Relaxed surfaces of KLuTe2 (R-3m)

Miller indices refer to the conventional cell with roughly a = 4.4 Å, c = 24.9 Å. A slab's termination, or an adsorbate's site, needn't be the most stable one. Unless it was free, the lattice is the bulk crystal's, which may come from another functional.

A (10-14) slab (5 K, 5 Lu and 10 Te atoms), relaxed in r2SCAN:
20
Lattice="4.4157 0 0 0 9.6228 0 0 0 28.9159" pbc="T T F"
Te 0 6.304 7.689
K 2.208 3.51 7.776
Te 0 0.732 8.137
Lu 2.208 8.23 8.269
Lu 0 0.8 11.203
K 0 5.547 11.15
Te 2.208 8.285 11.173
Te 2.208 2.866 11.377
Te 0 0.695 14.266
Lu 2.208 2.785 14.458
K 2.208 7.597 14.458
Te 0 4.875 14.649
Te 2.208 2.704 17.539
Lu 0 4.771 17.713
Te 2.208 6.908 17.743
K 0 0.023 17.766
Lu 2.208 6.963 20.647
Te 0 4.839 20.779
K 2.208 2.061 21.139
Te 0 8.889 21.226

A (10-17) slab (12 K, 12 Lu and 24 Te atoms), relaxed in r2SCAN:
48
Lattice="8.8314 0 0 -2.2078 12.0921 0 0 0 31.0452" pbc="T T F"
K 6.622 11.631 7.786
Te 0.024 9.362 8.704
Te 4.391 9.362 8.705
Te -0.004 5.357 9.351
Te 4.419 5.38 9.361
Lu 2.204 7.383 9.405
Lu 6.626 7.403 9.418
K 2.245 2.874 10.336
K 6.586 2.871 10.338
Te 0 0.288 11.191
Te 4.415 0.273 11.222
Lu 0.016 10.322 11.603
Lu 4.399 10.321 11.599
Te 2.206 8.245 12.177
Te 6.625 8.264 12.187
K -0.004 5.616 12.924
K 4.42 5.625 12.933
Te 2.208 3.089 13.859
Te 6.623 3.089 13.859
Lu -0.003 1.023 14.217
Lu 4.418 1.007 14.2
Te -0.009 11.045 14.579
Te 4.425 11.041 14.578
K 2.205 8.47 15.518
K 6.626 8.461 15.527
Te 0.009 5.886 16.467
Te 4.407 5.89 16.468
Lu 2.211 3.816 16.828
Lu 6.621 3.832 16.846
Te 0 1.75 17.187
Te 4.416 1.75 17.186
K 0.004 11.315 18.121
K 4.411 11.306 18.113
Te 2.207 8.667 18.858
Te 6.625 8.686 18.868
Lu -0.016 6.609 19.443
Lu 4.432 6.61 19.446
Te 6.624 4.566 19.823
Te 2.208 4.551 19.855
K -0.037 1.965 20.709
K 4.453 1.967 20.707
Lu 2.205 9.528 21.627
Lu 6.627 9.548 21.64
Te 0.004 11.574 21.694
Te 4.412 11.551 21.684
Te -0.024 7.569 22.341
Te 4.441 7.569 22.34
K 2.209 5.3 23.26

A (0001) slab (4 K, 4 Lu and 8 Te atoms), relaxed in r2SCAN:
16
Lattice="4.4157 0 0 0 7.6482 0 0 0 31.8819" pbc="T T F"
K 0 0.002 8.206
Te 0 2.6 10.17
Te 2.208 6.328 10.198
Lu 2.208 1.303 11.842
Lu 0 5.075 11.893
Te 0 0.003 13.526
Te 2.208 3.822 13.562
K 2.208 6.399 15.929
K 0 2.524 15.953
Te 0 5.101 18.32
Te 2.208 1.272 18.356
Lu 2.208 3.848 19.989
Lu 0 7.62 20.04
Te 0 2.595 21.684
Te 2.208 6.323 21.711
K 2.208 1.273 23.676

A (10-11) slab (8 K, 8 Lu and 16 Te atoms), relaxed in r2SCAN:
32
Lattice="8.5499 0 0 2.2805 8.5318 0 0 0 30.6731" pbc="T T F"
K 2.562 8.479 7.703
Te 3.24 1.411 8.55
Te 4.326 5.705 8.573
Lu 5.181 3.204 9.88
Lu 6.332 7.43 9.89
Te 6.603 0.53 10.576
Te 7.687 4.791 10.629
K 1.124 2.039 11.365
K 2.225 6.208 11.381
Te 4.124 3.456 12.577
Te 5.261 7.748 12.574
Lu 6.573 5.103 13.447
Lu 5.447 0.825 13.452
Te 7.772 2.495 14.433
Te 8.922 6.755 14.424
K 2.283 3.956 15.342
K 3.418 8.232 15.331
Te 4.198 1.161 16.241
Te 5.329 5.434 16.249
Lu 6.524 2.831 17.221
Lu 7.678 7.085 17.226
Te 7.847 0.2 18.096
Te 8.99 4.44 18.099
K 2.297 1.617 19.308
K 3.477 5.98 19.292
Te 6.564 7.397 20.044
Te 5.368 3.127 20.097
Lu 6.79 0.453 20.793
Lu 7.919 4.759 20.783
Te 8.731 2.245 22.123
Te 9.925 6.483 22.1
K 3.139 3.709 22.97
